Relaxed crystal structures

SrSb2O6 (R32), relaxed in HSE06:
{"group": "R32", "cell": {"a": 5.515, "c": 13.433}, "sites": [["Sr", "3a", 0, 0, 0], ["Sb", "6c", 0, 0, 0.25], ["O", "9d", 0.4513, 0, 0], ["O", "9e", 0.5484, 0, 0.5]]}

SrTeO4 (P2/c), relaxed in HSE06:
{"group": "P2/c", "cell": {"a": 5.442, "b": 6.141, "c": 5.251, "beta": 92.74}, "sites": [["Sr", "2f", 0.5, 0.6819, 0.25], ["Te", "2e", 0, 0.1495, 0.25], ["O", "4g", 0.1854, 0.9114, 0.4406], ["O", "4g", 0.2376, 0.3439, 0.3602]]}

SrSb2O6 (C2/m), relaxed in HSE06:
{"group": "C2/m", "cell": {"a": 10.035, "b": 3.967, "c": 7.666, "beta": 117.78}, "sites": [["Sr", "2a", 0, 0, 0], ["Sb", "4i", 0.8273, 0, 0.4025], ["O", "4i", 0.9925, 0, 0.3329], ["O", "4i", 0.6703, 0, 0.1474], ["O", "4i", 0.2992, 0, 0.4451]]}
